Relaxed structures from a DFT study of Ge on Pt's site at the coherent twin boundary on (111) in Pt (Fm-3m)

They can include metastable forms and reference structures, such as a clean host or a free molecule. Learned potentials proposed many of the starting structures, and made any amorphous part.

A guest at one site (GePt191), relaxed in r2SCAN:
192
Lattice="8.3613 -4.8274 0 0 9.6548 0 0 0 36.4897" pbc="T T T"
Pt 5.554 -3.207 2.239
Pt 1.378 -0.795 2.206
Pt 4.167 -0.791 2.235
Pt 6.963 -0.823 2.235
Pt 0 1.591 2.206
Pt 2.807 1.621 2.239
Pt 5.593 1.614 2.235
Pt 1.398 4.004 2.235
Pt 4.194 4.036 2.235
Pt 6.984 4.032 2.206
Pt 0 6.414 2.239
Pt 2.769 6.442 2.235
Pt 6.967 -4.022 4.492
Pt 2.788 -1.61 4.514
Pt 5.57 -1.607 4.514
Pt 1.395 0.805 4.492
Pt 4.184 0.807 4.514
Pt 6.968 0.8 4.514
Pt 0 3.22 4.514
Pt 2.791 3.22 4.514
Pt 5.573 3.217 4.514
Pt 1.393 5.627 4.514
Pt 4.177 5.634 4.514
Pt 0 8.045 4.492
Pt 4.184 -2.416 6.79
Pt 6.97 -2.415 6.779
Pt 0 0 6.767
Pt 2.785 -0.001 6.779
Pt 5.574 0 6.786
Pt 1.391 2.412 6.779
Pt 4.177 2.412 6.79
Pt 6.968 2.416 6.779
Pt 0 4.831 6.79
Pt 2.787 4.827 6.786
Pt 5.577 4.826 6.779
Pt 1.393 7.244 6.779
Pt 5.574 -3.218 9.083
Pt 1.393 -0.804 9.079
Pt 4.181 -0.805 9.086
Pt 6.968 -0.804 9.086
Pt 0 1.609 9.079
Pt 2.788 1.609 9.083
Pt 5.574 1.609 9.086
Pt 1.394 4.023 9.086
Pt 4.181 4.023 9.086
Pt 6.968 4.023 9.079
Pt 0 6.436 9.083
Pt 2.787 6.436 9.086
Pt 4.18 -2.413 11.387
Pt 6.968 -2.415 11.384
Pt 0 0 11.382
Pt 2.786 0.001 11.384
Pt 5.574 0 11.388
Pt 1.394 2.413 11.384
Pt 4.182 2.414 11.387
Pt 6.969 2.414 11.384
Pt 0 4.826 11.387
Pt 2.787 4.827 11.388
Pt 5.575 4.828 11.384
Pt 1.393 7.242 11.384
Pt 6.968 -4.023 13.655
Pt 2.787 -1.609 13.657
Pt 5.575 -1.609 13.657
Pt 1.393 0.804 13.655
Pt 4.18 0.804 13.657
Pt 6.968 0.805 13.657
Pt 0 3.218 13.657
Pt 2.787 3.218 13.657
Pt 5.574 3.218 13.657
Pt 1.394 5.632 13.657
Pt 4.181 5.632 13.657
Pt 0 8.046 13.655
Pt 5.574 -3.218 15.931
Pt 1.393 -0.805 15.931
Pt 4.181 -0.804 15.932
Pt 6.968 -0.805 15.932
Pt 0 1.609 15.931
Pt 2.787 1.609 15.931
Pt 5.574 1.609 15.932
Pt 1.394 4.023 15.932
Pt 4.181 4.023 15.932
Pt 6.968 4.023 15.931
Pt 0 6.437 15.931
Pt 2.787 6.437 15.932
Pt 4.181 -2.414 18.208
Pt 6.968 -2.414 18.208
Pt 0 0 18.208
Pt 2.787 0 18.208
Pt 5.574 0 18.208
Pt 1.393 2.413 18.208
Pt 4.181 2.414 18.208
Pt 6.968 2.414 18.208
Pt 0 4.827 18.208
Pt 2.787 4.827 18.208
Pt 5.574 4.827 18.208
Pt 1.393 7.241 18.208
Pt 6.968 -4.023 20.485
Pt 2.787 -1.609 20.484
Pt 5.574 -1.609 20.484
Pt 1.393 0.805 20.485
Pt 4.181 0.804 20.484
Pt 6.968 0.805 20.484
Pt 0 3.218 20.484
Pt 2.787 3.218 20.484
Pt 5.574 3.218 20.484
Pt 1.394 5.632 20.484
Pt 4.181 5.632 20.484
Pt 0 8.046 20.485
Pt 5.574 -3.218 22.759
Pt 1.393 -0.804 22.76
Pt 4.18 -0.804 22.758
Pt 6.968 -0.805 22.758
Pt 0 1.609 22.76
Pt 2.787 1.609 22.759
Pt 5.575 1.609 22.758
Pt 1.394 4.022 22.758
Pt 4.181 4.023 22.758
Pt 6.968 4.023 22.76
Pt 0 6.437 22.759
Pt 2.787 6.437 22.758
Pt 4.182 -2.414 25.028
Pt 6.969 -2.414 25.031
Pt 0 0 25.033
Pt 2.786 -0.001 25.031
Pt 5.574 0 25.028
Pt 1.393 2.413 25.031
Pt 4.18 2.413 25.028
Pt 6.968 2.415 25.031
Pt 0 4.828 25.028
Pt 2.787 4.827 25.028
Pt 5.575 4.827 25.031
Pt 1.394 7.242 25.031
Pt 6.968 -4.023 27.336
Pt 2.788 -1.609 27.332
Pt 5.574 -1.609 27.329
Pt 1.393 0.804 27.336
Pt 4.181 0.805 27.329
Pt 6.968 0.804 27.329
Pt 0 3.219 27.332
Pt 2.787 3.218 27.329
Pt 5.574 3.218 27.332
Pt 1.394 5.632 27.329
Pt 4.181 5.632 27.329
Pt 0 8.046 27.336
Pt 4.177 -2.412 29.626
Pt 6.968 -2.416 29.637
Pt 0 0 29.649
Pt 2.785 0.001 29.637
Pt 5.574 0 29.629
Pt 1.393 2.411 29.637
Pt 4.184 2.416 29.626
Pt 6.97 2.415 29.637
Pt 0 4.823 29.626
Pt 2.787 4.827 29.629
Pt 5.577 4.828 29.637
Pt 1.391 7.243 29.637
Pt 5.573 -3.217 31.902
Pt 1.395 -0.805 31.924
Pt 4.184 -0.807 31.901
Pt 6.968 -0.8 31.901
Pt 0 1.61 31.924
Pt 2.788 1.61 31.902
Pt 5.57 1.607 31.901
Pt 1.393 4.027 31.901
Pt 4.177 4.02 31.901
Pt 6.967 4.022 31.924
Pt 0 6.435 31.902
Pt 2.791 6.435 31.901
Pt 6.984 -4.032 34.209
Pt 2.807 -1.621 34.176
Pt 5.593 -1.614 34.181
Pt 1.378 0.795 34.209
Pt 4.167 0.791 34.181
Pt 6.963 0.823 34.181
Pt 0 3.241 34.176
Pt 2.769 3.213 34.181
Pt 5.554 3.207 34.176
Pt 4.194 5.619 34.181
Pt 1.398 5.65 34.181
Pt 0 8.064 34.209
Pt 4.181 -2.414 36.453
Pt 6.98 -2.436 36.453
Ge 0 0 36.453
Pt 2.762 0 36.453
Pt 5.574 0 36.453
Pt 1.381 2.392 36.453
Pt 4.181 2.414 36.453
Pt 6.98 2.436 36.453
Pt 0 4.827 36.453
Pt 2.787 4.827 36.453
Pt 5.6 4.827 36.453
Pt 1.381 7.263 36.453
